Relaxed structures: P63mc ZnS(10-10) [4H polytype] on F-43m BN(110)

1 cell of ZnS(10-10) on 5 of BN(110), with [1-210] along [001]; the film is strained by +2.7% and −4.9% in the plane and +1.2% along its normal. The learned potential PET-MAD placed the film on the substrate, for up to three pairs of terminations. DFT then relaxed up to 6 Å on each side of the interface, with the rest of the substrate held and the rest of the film rigid, and the same atoms of each slab alone.

The strained slab of P63mc ZnS(10-10) [4H polytype] alone (24 S and 24 Zn atoms), relaxed in r2SCAN+rVV10:
48
Lattice="0 3.6106 0 -12.7653 0 0 0 0 33.6" pbc="T T F"
S -5.383 1.106 7.146
Zn -3.362 1.112 7.878
S -8.535 2.913 8.334
Zn -6.253 2.911 8.279
S -2.111 2.917 8.488
Zn -12.706 2.913 9.067
Zn -8.993 1.109 9.557
S -11.57 1.109 9.674
S -5.303 2.914 10.577
Zn -3.016 2.917 10.743
S -8.421 1.117 11.815
Zn -6.081 1.108 11.794
S -2.046 1.111 11.813
Zn -12.47 1.105 11.854
S -11.607 2.909 12.973
Zn -9.261 2.925 12.956
S -5.223 1.103 13.971
Zn -2.878 1.116 13.991
Zn -12.457 2.906 15.138
S -8.412 2.924 15.124
Zn -6.073 2.906 15.133
S -2.031 2.921 15.152
S -11.607 1.104 16.301
Zn -9.261 1.119 16.284
S -5.223 2.909 17.299
Zn -2.878 2.921 17.319
Zn -12.457 1.101 18.466
S -8.412 1.119 18.452
Zn -6.073 1.101 18.461
S -2.031 1.115 18.479
S -11.607 2.909 19.629
Zn -9.261 2.925 19.612
S -5.223 1.103 20.626
Zn -2.878 1.116 20.646
Zn -6.087 2.909 21.743
Zn -12.463 2.913 21.8
S -8.429 2.916 21.794
S -2.037 2.919 21.79
Zn -9.399 1.111 22.86
S -11.688 1.108 23.022
S -5.189 2.914 23.929
Zn -2.612 2.912 24.045
Zn -6.324 1.108 24.535
S -8.493 1.111 25.117
Zn -12.636 1.103 25.319
S -2.151 1.106 25.269
Zn -9.746 2.917 25.724
S -11.767 2.909 26.454
